Relaxed structures: Pnma Ru4Si3(001) on Fm-3m Au(111)

3 cells of Ru4Si3(001) on 8 of Au(111), with [100] along [1-21]; the film is strained by −2.6% and −3.3% in the plane and +3.5% along its normal. The learned potential PET-MAD placed the film on the substrate, for up to three pairs of terminations. DFT then relaxed up to 6 Å on each side of the interface, with the rest of the substrate held and the rest of the film rigid, and the same atoms of each slab alone.

The interface (40 Au, 48 Ru and 36 Si atoms), relaxed in r2SCAN+rVV10:
124
Lattice="0 5.0357 0 -11.6294 0 0 0 0 40.96" pbc="T T F"
Au -11.628 1.676 6.535
Au -8.721 1.676 6.535
Au -5.813 1.676 6.535
Au -2.906 1.676 6.535
Au -10.174 4.194 6.535
Au -7.267 4.194 6.535
Au -4.359 4.194 6.535
Au -1.452 4.194 6.535
Au -10.176 2.514 8.963
Au -7.268 2.514 8.963
Au -4.361 2.514 8.963
Au -1.454 2.514 8.963
Au -8.722 5.032 8.963
Au -5.814 5.032 8.963
Au -2.907 5.032 8.963
Au 0 5.032 8.963
Au -10.176 0.839 11.334
Au -7.268 0.839 11.334
Au -4.361 0.839 11.334
Au -1.454 0.839 11.334
Au -8.722 3.357 11.334
Au -5.815 3.357 11.334
Au -2.907 3.357 11.334
Au 0 3.357 11.334
Au -5.817 1.63 13.673
Au -8.763 1.679 13.702
Au -2.87 1.677 13.703
Au -10.167 4.174 13.692
Au -7.242 4.201 13.7
Au -4.391 4.201 13.699
Au -1.468 4.173 13.693
Au -0.002 1.729 13.755
Au -0.003 0.004 15.942
Au -7.207 2.495 15.968
Au -4.431 2.494 15.966
Au -8.726 5.028 16.012
Au -2.914 5.024 16.017
Au -10.086 2.536 16.357
Au -1.553 2.531 16.35
Au -5.824 5.011 16.684
Si -7.851 1.166 18.103
Si -3.808 1.163 18.103
Si -0.012 1.199 18.117
Ru -7.762 3.766 18.323
Ru -3.895 3.764 18.324
Ru -0.015 3.785 18.349
Ru -5.829 1.861 19.069
Ru -9.724 2.027 19.173
Ru -1.933 2.023 19.17
Si -5.829 4.221 19.697
Si -9.696 4.372 19.663
Si -1.962 4.369 19.665
Ru -7.772 0.445 20.486
Ru -3.886 0.444 20.485
Ru -0.014 0.455 20.487
Ru -7.755 2.956 20.937
Ru -3.903 2.955 20.937
Ru -0.015 2.968 20.977
Si -5.829 1.746 21.577
Si -1.956 1.769 21.649
Si -9.702 1.769 21.651
Ru -9.7 4.469 22.212
Ru -5.829 4.478 22.209
Ru -1.958 4.469 22.213
Ru -7.765 1.261 23.217
Ru -3.893 1.26 23.217
Ru -0.014 1.256 23.223
Si -7.761 3.725 23.309
Si -3.897 3.725 23.309
Si -0.015 3.731 23.321
Si -9.706 0.457 24.479
Si -5.829 0.457 24.479
Si -1.952 0.457 24.479
Ru -9.705 2.874 24.62
Ru -5.829 2.874 24.62
Ru -1.952 2.874 24.62
Ru -7.767 4.647 25.62
Ru -3.891 4.647 25.62
Ru -0.015 4.647 25.62
Si -7.767 2.028 25.763
Si -3.891 2.028 25.763
Si -0.014 2.028 25.763
Si -9.706 3.768 26.93
Si -5.829 3.768 26.93
Si -1.953 3.768 26.93
Ru -9.706 1.192 27.029
Ru -5.829 1.192 27.029
Ru -1.953 1.192 27.029
Ru -7.768 3.015 28.014
Ru -3.892 3.015 28.014
Ru -0.015 3.015 28.014
Si -7.768 0.655 28.526
Si -3.891 0.655 28.526
Si -0.015 0.655 28.526
Ru -9.706 4.537 29.316
Ru -5.829 4.537 29.316
Ru -1.953 4.537 29.316
Ru -9.705 2.026 29.765
Ru -5.829 2.026 29.765
Ru -1.952 2.026 29.765
Si -7.766 3.15 30.618
Si -3.89 3.15 30.618
Si -0.014 3.15 30.618
Ru -7.767 0.497 31.032
Ru -3.891 0.497 31.032
Ru -0.014 0.497 31.032
Ru -9.707 3.742 31.999
Ru -5.83 3.742 31.999
Ru -1.954 3.742 31.999
Si -9.706 1.25 32.13
Si -5.829 1.25 32.13
Si -1.953 1.25 32.13
Ru -7.767 2.141 33.337
Ru -3.891 2.141 33.337
Ru -0.014 2.141 33.337
Si -7.769 4.572 33.351
Si -3.893 4.572 33.351
Si -0.016 4.572 33.351
Ru -9.707 0.398 34.407
Ru -5.83 0.398 34.407
Ru -1.954 0.398 34.407
Si -9.704 3.02 34.441
Si -5.827 3.02 34.441
Si -1.951 3.02 34.441

The strained slab of Pnma Ru4Si3(001) alone (48 Ru and 36 Si atoms), relaxed in r2SCAN+rVV10:
84
Lattice="0 5.0357 0 -11.6294 0 0 0 0 30.24" pbc="T T F"
Si -7.771 1.154 6.961
Si -3.894 1.154 6.961
Si -0.018 1.154 6.961
Ru -7.771 3.763 7.134
Ru -3.894 3.763 7.134
Ru -0.018 3.763 7.134
Ru -9.709 1.908 7.958
Ru -5.832 1.908 7.958
Ru -1.956 1.908 7.958
Si -9.709 4.27 8.461
Si -5.832 4.27 8.461
Si -1.956 4.27 8.461
Ru -7.771 0.399 9.311
Ru -3.894 0.399 9.311
Ru -0.018 0.399 9.311
Ru -7.771 2.917 9.754
Ru -3.894 2.917 9.754
Ru -0.018 2.917 9.754
Si -9.709 1.727 10.444
Si -5.832 1.727 10.444
Si -1.956 1.727 10.444
Ru -9.709 4.432 11.017
Ru -5.832 4.432 11.017
Ru -1.956 4.432 11.017
Ru -7.771 1.228 12.028
Ru -3.894 1.228 12.028
Ru -0.018 1.228 12.028
Si -7.771 3.695 12.121
Si -3.894 3.695 12.121
Si -0.018 3.695 12.121
Si -9.709 0.421 13.286
Si -5.832 0.421 13.286
Si -1.956 0.421 13.286
Ru -9.709 2.837 13.427
Ru -5.832 2.837 13.427
Ru -1.956 2.837 13.427
Ru -7.771 4.611 14.428
Ru -3.894 4.611 14.428
Ru -0.018 4.611 14.428
Si -7.771 1.992 14.57
Si -3.894 1.992 14.57
Si -0.018 1.992 14.57
Si -9.709 3.732 15.737
Si -5.833 3.732 15.737
Si -1.956 3.732 15.737
Ru -9.709 1.156 15.836
Ru -5.833 1.156 15.836
Ru -1.956 1.156 15.836
Ru -7.771 2.978 16.821
Ru -3.895 2.978 16.821
Ru -0.019 2.978 16.821
Si -7.771 0.619 17.333
Si -3.895 0.619 17.333
Si -0.018 0.619 17.333
Ru -9.71 4.501 18.123
Ru -5.833 4.501 18.123
Ru -1.957 4.501 18.123
Ru -9.709 1.99 18.572
Ru -5.832 1.99 18.572
Ru -1.956 1.99 18.572
Si -7.77 3.113 19.425
Si -3.893 3.113 19.425
Si -0.017 3.113 19.425
Ru -7.771 0.46 19.84
Ru -3.894 0.46 19.84
Ru -0.018 0.46 19.84
Ru -9.71 3.705 20.807
Ru -5.834 3.705 20.807
Ru -1.957 3.705 20.807
Si -9.709 1.214 20.938
Si -5.833 1.214 20.938
Si -1.956 1.214 20.938
Ru -7.771 2.105 22.144
Ru -3.894 2.105 22.144
Ru -0.018 2.105 22.144
Si -7.772 4.535 22.158
Si -3.896 4.535 22.158
Si -0.02 4.535 22.158
Ru -9.71 0.361 23.214
Ru -5.834 0.361 23.214
Ru -1.958 0.361 23.214
Si -9.707 2.983 23.248
Si -5.831 2.983 23.248
Si -1.954 2.983 23.248

The interface (40 Au, 48 Ru and 36 Si atoms), relaxed in r2SCAN+rVV10:
124
Lattice="0 5.0357 0 -11.6294 0 0 0 0 43.2" pbc="T T F"
Au -11.628 1.676 7.608
Au -8.721 1.676 7.608
Au -5.813 1.676 7.608
Au -2.906 1.676 7.608
Au -10.174 4.194 7.608
Au -7.267 4.194 7.608
Au -4.359 4.194 7.608
Au -1.452 4.194 7.608
Au -10.176 2.514 10.036
Au -7.268 2.514 10.036
Au -4.361 2.514 10.036
Au -1.454 2.514 10.036
Au -8.722 5.032 10.036
Au -5.814 5.032 10.036
Au -2.907 5.032 10.036
Au 0 5.032 10.036
Au -10.176 0.839 12.407
Au -7.268 0.839 12.407
Au -4.361 0.839 12.407
Au -1.454 0.839 12.407
Au -8.722 3.357 12.407
Au -5.815 3.357 12.407
Au -2.907 3.357 12.407
Au 0 3.357 12.407
Au -7.262 4.13 14.746
Au -11.618 1.66 14.762
Au -8.69 1.653 14.775
Au -5.837 1.654 14.778
Au -2.906 1.662 14.761
Au -10.209 4.204 14.763
Au -4.319 4.211 14.761
Au -1.45 4.267 14.794
Au -4.316 2.542 17.043
Au -1.445 2.618 16.983
Au -10.195 2.528 17.053
Au -8.66 4.933 17.075
Au -5.859 4.934 17.086
Au -7.249 2.356 17.425
Au -11.515 0.076 17.466
Au -2.996 0.093 17.484
Si -9.224 3.777 19.246
Si -5.234 3.78 19.245
Si -1.421 3.802 19.202
Ru -9.171 1.377 19.348
Ru -5.292 1.38 19.348
Ru -1.417 1.402 19.406
Ru -7.229 4.625 20.287
Ru -11.137 4.682 20.324
Ru -3.328 4.685 20.33
Si -7.231 2.198 20.452
Si -11.101 2.254 20.47
Si -3.362 2.256 20.472
Si -9.168 0.474 21.653
Si -5.295 0.476 21.656
Si -1.416 0.484 21.722
Ru -9.17 3.068 21.741
Ru -5.292 3.067 21.744
Ru -1.416 3.066 21.778
Ru -11.096 1.247 22.74
Ru -7.232 1.241 22.718
Ru -3.365 1.248 22.742
Si -11.103 3.6 23.237
Si -7.231 3.591 23.229
Si -3.359 3.602 23.236
Ru -9.162 4.747 24.023
Ru -5.3 4.747 24.023
Ru -1.415 4.747 24.043
Ru -9.169 2.23 24.487
Ru -5.293 2.23 24.487
Ru -1.416 2.23 24.487
Si -11.107 1.078 25.279
Si -7.23 1.078 25.279
Si -3.354 1.078 25.279
Ru -11.107 3.753 25.788
Ru -7.231 3.753 25.788
Ru -3.354 3.753 25.788
Ru -9.168 0.539 26.774
Ru -5.292 0.539 26.774
Ru -1.415 0.539 26.774
Si -9.169 3.001 26.875
Si -5.293 3.001 26.875
Si -1.416 3.001 26.875
Si -11.107 4.739 28.041
Si -7.231 4.739 28.041
Si -3.354 4.739 28.041
Ru -11.107 2.12 28.182
Ru -7.23 2.12 28.182
Ru -3.354 2.12 28.182
Ru -9.169 3.894 29.182
Ru -5.292 3.894 29.182
Ru -1.416 3.894 29.182
Si -9.169 1.275 29.325
Si -5.292 1.275 29.325
Si -1.416 1.275 29.325
Si -11.107 3.015 30.492
Si -7.231 3.015 30.492
Si -3.354 3.015 30.492
Ru -11.107 0.439 30.591
Ru -7.231 0.439 30.591
Ru -3.354 0.439 30.591
Ru -9.169 2.266 31.575
Ru -5.293 2.266 31.575
Ru -1.416 2.266 31.575
Si -9.167 4.964 32.128
Si -5.29 4.964 32.128
Si -1.414 4.964 32.128
Ru -11.107 3.77 32.846
Ru -7.23 3.77 32.846
Ru -3.354 3.77 32.846
Ru -11.105 1.255 33.277
Ru -7.229 1.255 33.277
Ru -3.353 1.255 33.277
Si -9.165 2.417 34.151
Si -5.289 2.417 34.151
Si -1.412 2.417 34.151
Ru -9.167 4.795 34.627
Ru -5.29 4.795 34.627
Ru -1.414 4.795 34.627
Ru -11.104 2.917 35.481
Ru -7.228 2.917 35.481
Ru -3.351 2.917 35.481
Si -11.106 0.506 35.641
Si -7.23 0.506 35.641
Si -3.353 0.506 35.641

The strained slab of Pnma Ru4Si3(001) alone (48 Ru and 36 Si atoms), relaxed in r2SCAN+rVV10:
84
Lattice="0 5.0357 0 -11.6294 0 0 0 0 30.24" pbc="T T F"
Si -9.161 3.793 6.919
Si -5.284 3.793 6.919
Si -1.408 3.793 6.919
Ru -9.161 1.368 6.994
Ru -5.285 1.368 6.994
Ru -1.408 1.368 6.994
Ru -11.099 4.686 7.96
Ru -7.223 4.686 7.96
Ru -3.346 4.686 7.96
Si -11.099 2.24 8.051
Si -7.223 2.24 8.051
Si -3.346 2.24 8.051
Si -9.161 0.506 9.277
Si -5.284 0.506 9.277
Si -1.408 0.506 9.277
Ru -9.161 3.074 9.368
Ru -5.284 3.074 9.368
Ru -1.408 3.074 9.368
Ru -11.099 1.248 10.346
Ru -7.223 1.248 10.346
Ru -3.346 1.248 10.346
Si -11.099 3.607 10.842
Si -7.223 3.607 10.843
Si -3.346 3.607 10.843
Ru -9.161 4.756 11.643
Ru -5.284 4.756 11.643
Ru -1.408 4.756 11.643
Ru -9.161 2.237 12.105
Ru -5.285 2.237 12.105
Ru -1.408 2.237 12.105
Si -11.099 1.084 12.896
Si -7.222 1.084 12.896
Si -3.346 1.084 12.896
Ru -11.099 3.76 13.406
Ru -7.223 3.76 13.406
Ru -3.346 3.76 13.406
Ru -9.16 0.546 14.392
Ru -5.284 0.546 14.392
Ru -1.407 0.546 14.392
Si -9.161 3.007 14.492
Si -5.284 3.007 14.492
Si -1.408 3.007 14.492
Si -11.099 4.746 15.658
Si -7.222 4.746 15.658
Si -3.346 4.746 15.658
Ru -11.099 2.127 15.8
Ru -7.222 2.127 15.8
Ru -3.346 2.127 15.8
Ru -9.161 3.9 16.8
Ru -5.284 3.9 16.8
Ru -1.408 3.9 16.8
Si -9.161 1.281 16.942
Si -5.284 1.281 16.942
Si -1.408 1.281 16.942
Si -11.099 3.021 18.11
Si -7.223 3.021 18.11
Si -3.346 3.021 18.11
Ru -11.099 0.446 18.209
Ru -7.223 0.446 18.209
Ru -3.346 0.446 18.209
Ru -9.161 2.273 19.193
Ru -5.285 2.273 19.193
Ru -1.408 2.273 19.193
Si -9.159 4.971 19.746
Si -5.282 4.971 19.746
Si -1.406 4.971 19.746
Ru -11.099 3.777 20.464
Ru -7.222 3.777 20.464
Ru -3.346 3.777 20.464
Ru -11.097 1.262 20.895
Ru -7.221 1.262 20.895
Ru -3.344 1.262 20.895
Si -9.157 2.423 21.769
Si -5.281 2.423 21.769
Si -1.404 2.423 21.769
Ru -9.159 4.802 22.245
Ru -5.282 4.802 22.245
Ru -1.406 4.802 22.245
Ru -11.096 2.924 23.099
Ru -7.219 2.924 23.099
Ru -3.343 2.924 23.099
Si -11.098 0.513 23.259
Si -7.222 0.513 23.259
Si -3.345 0.513 23.259

The interface (40 Au, 48 Ru and 36 Si atoms), relaxed in r2SCAN+rVV10:
124
Lattice="0 5.0357 0 -11.6294 0 0 0 0 40.96" pbc="T T F"
Au -11.628 1.676 6.536
Au -8.721 1.676 6.536
Au -5.813 1.676 6.536
Au -2.906 1.676 6.536
Au -10.174 4.194 6.536
Au -7.267 4.194 6.536
Au -4.359 4.194 6.536
Au -1.452 4.194 6.536
Au -10.176 2.514 8.964
Au -7.268 2.514 8.964
Au -4.361 2.514 8.964
Au -1.454 2.514 8.964
Au -8.722 5.032 8.964
Au -5.814 5.032 8.964
Au -2.907 5.032 8.964
Au 0 5.032 8.964
Au -10.176 0.839 11.335
Au -7.268 0.839 11.335
Au -4.361 0.839 11.335
Au -1.454 0.839 11.335
Au -8.722 3.357 11.335
Au -5.815 3.357 11.335
Au -2.907 3.357 11.335
Au 0 3.357 11.335
Au -5.797 1.648 13.696
Au -2.918 1.649 13.697
Au -11.618 1.679 13.708
Au -8.725 1.679 13.709
Au -4.357 4.122 13.667
Au -7.311 4.215 13.684
Au -1.404 4.216 13.682
Au -10.172 4.277 13.703
Au -10.169 2.726 15.948
Au -7.298 2.551 15.983
Au -1.41 2.554 15.981
Au -5.766 4.893 16.003
Au -2.941 4.895 16.003
Au -4.353 2.286 16.25
Au -8.62 0.135 16.382
Au -0.087 0.139 16.384
Ru -6.269 1.409 18.247
Ru -2.43 1.409 18.246
Si -10.165 3.891 18.196
Si -6.28 3.873 18.235
Si -2.419 3.875 18.235
Ru -10.164 1.413 18.307
Si -4.349 2.26 19.348
Si -8.21 2.275 19.354
Si -0.488 2.275 19.353
Ru -8.22 4.8 19.451
Ru -4.349 4.781 19.539
Ru -0.479 4.801 19.45
Ru -10.165 3.099 20.55
Ru -6.296 3.07 20.561
Ru -2.402 3.07 20.561
Si -10.164 0.63 20.692
Si -6.289 0.631 20.668
Si -2.41 0.632 20.668
Si -8.229 3.928 21.816
Si -4.349 3.926 21.828
Si -0.469 3.928 21.816
Ru -8.229 1.46 21.917
Ru -4.349 1.475 21.947
Ru -0.469 1.459 21.917
Ru -10.164 4.693 22.924
Ru -6.289 4.692 22.916
Ru -2.409 4.692 22.916
Si -10.164 2.022 23.41
Si -6.289 2.016 23.419
Si -2.409 2.016 23.419
Ru -8.225 3.154 24.199
Ru -4.349 3.154 24.199
Ru -0.472 3.154 24.199
Ru -8.226 0.636 24.659
Ru -4.349 0.636 24.659
Ru -0.473 0.636 24.659
Si -10.163 4.519 25.45
Si -6.287 4.519 25.45
Si -2.41 4.519 25.45
Ru -10.164 2.159 25.96
Ru -6.287 2.159 25.96
Ru -2.411 2.159 25.96
Ru -8.225 3.981 26.945
Ru -4.348 3.981 26.945
Ru -0.472 3.981 26.945
Si -8.226 1.407 27.046
Si -4.349 1.407 27.046
Si -0.473 1.407 27.046
Si -10.164 3.145 28.212
Si -6.287 3.145 28.212
Si -2.41 3.145 28.212
Ru -10.163 0.526 28.354
Ru -6.287 0.526 28.354
Ru -2.41 0.526 28.354
Ru -8.225 2.3 29.354
Ru -4.349 2.3 29.354
Ru -0.472 2.3 29.354
Si -8.225 4.716 29.496
Si -4.349 4.716 29.496
Si -0.472 4.716 29.496
Si -10.163 1.412 30.633
Si -6.287 1.412 30.633
Si -2.41 1.412 30.633
Ru -10.164 3.883 30.751
Ru -6.287 3.883 30.751
Ru -2.411 3.883 30.751
Ru -8.225 0.646 31.73
Ru -4.349 0.646 31.73
Ru -0.472 0.646 31.73
Si -8.223 3.258 32.115
Si -4.347 3.258 32.115
Si -0.47 3.258 32.115
Ru -10.163 2.132 32.992
Ru -6.287 2.132 32.992
Ru -2.41 2.132 32.992
Ru -10.158 4.657 33.49
Ru -6.281 4.657 33.49
Ru -2.405 4.657 33.49
Si -8.222 0.994 34.223
Si -4.345 0.994 34.223
Si -0.469 0.994 34.223
Ru -8.223 3.377 34.486
Ru -4.347 3.377 34.486
Ru -0.47 3.377 34.486

The strained slab of Pnma Ru4Si3(001) alone (48 Ru and 36 Si atoms), relaxed in r2SCAN+rVV10:
84
Lattice="0 5.0357 0 -11.6294 0 0 0 0 30.24" pbc="T T F"
Ru -10.163 1.411 7.019
Ru -6.287 1.411 7.019
Ru -2.41 1.411 7.019
Si -10.164 3.889 7.001
Si -6.287 3.889 7.001
Si -2.41 3.889 7.001
Si -8.225 2.32 7.985
Si -4.349 2.32 7.985
Si -0.472 2.32 7.985
Ru -8.225 4.82 8.204
Ru -4.349 4.82 8.204
Ru -0.472 4.82 8.204
Ru -10.163 3.086 9.304
Ru -6.287 3.086 9.304
Ru -2.41 3.086 9.304
Si -10.163 0.655 9.38
Si -6.287 0.655 9.38
Si -2.41 0.655 9.38
Si -8.225 3.939 10.527
Si -4.349 3.939 10.527
Si -0.472 3.939 10.527
Ru -8.225 1.464 10.666
Ru -4.349 1.464 10.666
Ru -0.472 1.464 10.666
Ru -10.163 4.702 11.646
Ru -6.287 4.702 11.646
Ru -2.41 4.702 11.646
Si -10.163 2.035 12.123
Si -6.287 2.035 12.123
Si -2.41 2.035 12.123
Ru -8.225 3.166 12.915
Ru -4.349 3.166 12.915
Ru -0.472 3.166 12.915
Ru -8.225 0.648 13.375
Ru -4.349 0.648 13.375
Ru -0.472 0.648 13.375
Si -10.163 4.531 14.166
Si -6.287 4.531 14.166
Si -2.41 4.531 14.166
Ru -10.164 2.171 14.676
Ru -6.287 2.171 14.676
Ru -2.411 2.171 14.676
Ru -8.225 3.993 15.661
Ru -4.348 3.993 15.661
Ru -0.472 3.993 15.661
Si -8.225 1.418 15.762
Si -4.349 1.418 15.762
Si -0.472 1.418 15.762
Si -10.163 3.157 16.928
Si -6.287 3.157 16.928
Si -2.41 3.157 16.928
Ru -10.163 0.538 17.07
Ru -6.287 0.538 17.07
Ru -2.41 0.538 17.07
Ru -8.225 2.311 18.07
Ru -4.349 2.311 18.07
Ru -0.472 2.311 18.07
Si -8.225 4.728 18.212
Si -4.348 4.728 18.212
Si -0.472 4.728 18.212
Si -10.163 1.424 19.349
Si -6.287 1.424 19.349
Si -2.41 1.424 19.349
Ru -10.163 3.894 19.467
Ru -6.287 3.894 19.467
Ru -2.41 3.894 19.467
Ru -8.225 0.657 20.446
Ru -4.349 0.657 20.446
Ru -0.472 0.657 20.446
Si -8.223 3.27 20.831
Si -4.346 3.27 20.831
Si -0.47 3.27 20.831
Ru -10.163 2.144 21.708
Ru -6.287 2.144 21.708
Ru -2.41 2.144 21.708
Ru -10.157 4.668 22.206
Ru -6.281 4.668 22.206
Ru -2.404 4.668 22.206
Si -8.222 1.005 22.939
Si -4.345 1.005 22.939
Si -0.469 1.005 22.939
Ru -8.223 3.389 23.202
Ru -4.346 3.389 23.202
Ru -0.47 3.389 23.202
